Relaxed surfaces of Ti2N2S (P-3m1)

Miller indices refer to the conventional cell with roughly a = 3.4 Å, c = 6.1 Å. A slab's termination, or an adsorbate's site, needn't be the most stable one. Unless it was free, the lattice is the bulk crystal's, which may come from another functional.

A (0001) slab (12 N, 6 S and 12 Ti atoms), relaxed in r2SCAN:
30
Lattice="3.3799 0 0 0 5.8541 0 0 0 33.0522" pbc="T T F"
S 0 0.112 7.531
Ti 1.69 5.033 9.074
Ti 0 1.899 9.331
N 0 3.797 9.38
N 1.69 1.045 9.659
N 1.69 4.872 11.155
N 0 1.961 11.309
Ti 0 3.913 11.532
Ti 1.69 0.968 11.685
S 1.69 2.942 13.484
S 0 5.834 13.451
Ti 0 1.958 15.309
Ti 1.69 4.874 15.315
N 1.69 0.972 15.698
N 0 3.906 15.707
N 1.69 4.875 17.345
N 0 1.955 17.354
Ti 1.69 0.969 17.743
Ti 0 3.907 17.737
S 1.69 2.947 19.602
S 0 5.839 19.568
Ti 0 1.959 21.367
Ti 1.69 4.868 21.52
N 1.69 0.966 21.744
N 0 3.909 21.897
N 0 1.882 23.393
Ti 1.69 1.028 23.722
N 1.69 4.985 23.672
Ti 0 3.748 23.978
S 1.69 2.815 25.521

A (0001) slab (6 N, 3 S and 6 Ti atoms), relaxed in r2SCAN:
15
Lattice="3.3799 0 0 -1.6899 2.9271 0 0 0 31.4073" pbc="T T F"
N 0 1.951 7.265
Ti 1.69 0.976 7.763
S 0 0 9.58
Ti 0 1.951 11.432
N 1.69 0.976 11.82
N 0 1.951 13.468
Ti 1.69 0.976 13.858
S 0 0 15.704
Ti 0 1.951 17.549
N 1.69 0.976 17.94
N 0 1.951 19.587
Ti 1.69 0.976 19.975
S 0 0 21.827
Ti 0 1.951 23.644
N 1.69 0.976 24.142

A (01-12) slab (24 N, 12 S and 24 Ti atoms), relaxed in r2SCAN:
60
Lattice="6.7597 0 0 0 8.4672 0 0 0 27.3885" pbc="T T F"
S 0 7.859 7.332
N 0 4.927 7.58
N 3.38 5.361 7.664
Ti 1.587 6.073 8.023
Ti 5.173 6.073 8.023
Ti 0 3.849 9.071
Ti 3.38 4.006 9.116
S 1.743 2.018 9.164
S 5.017 2.018 9.164
N 1.646 4.895 9.539
N 5.114 4.895 9.539
N 1.781 7.471 9.53
N 4.979 7.471 9.53
Ti 0 8.374 9.817
Ti 3.38 8.423 10.075
Ti 1.698 6.084 11.064
Ti 5.062 6.084 11.064
N 0 6.992 11.356
N 3.38 7.043 11.498
N 0 1.05 11.569
S 3.38 4.029 11.642
N 3.38 1.128 11.68
S 0 3.962 11.716
Ti 1.652 2.034 12.113
Ti 5.108 2.034 12.113
Ti 0 8.107 13.056
Ti 3.38 8.151 13.114
N 1.669 0.596 13.514
N 5.091 0.596 13.514
S 1.663 6.071 13.694
S 5.097 6.071 13.694
N 1.669 3.08 13.874
N 5.091 3.08 13.874
Ti 0 4.035 14.333
Ti 3.38 3.992 14.275
Ti 1.652 1.642 15.275
Ti 5.108 1.642 15.275
N 3.38 2.548 15.708
S 3.38 8.113 15.746
S 0 8.18 15.673
N 0 2.625 15.82
N 3.38 5.099 15.891
N 0 5.15 16.033
Ti 1.698 6.058 16.324
Ti 5.062 6.058 16.324
Ti 3.38 3.719 17.313
Ti 0 3.768 17.571
N 1.646 7.247 17.849
N 5.114 7.247 17.849
N 1.781 4.671 17.859
N 4.979 4.671 17.859
S 1.743 1.657 18.225
S 5.017 1.657 18.225
Ti 3.38 8.137 18.273
Ti 0 8.293 18.317
Ti 1.587 6.069 19.366
Ti 5.173 6.069 19.366
N 3.38 6.782 19.724
N 0 7.216 19.809
S 0 4.283 20.057
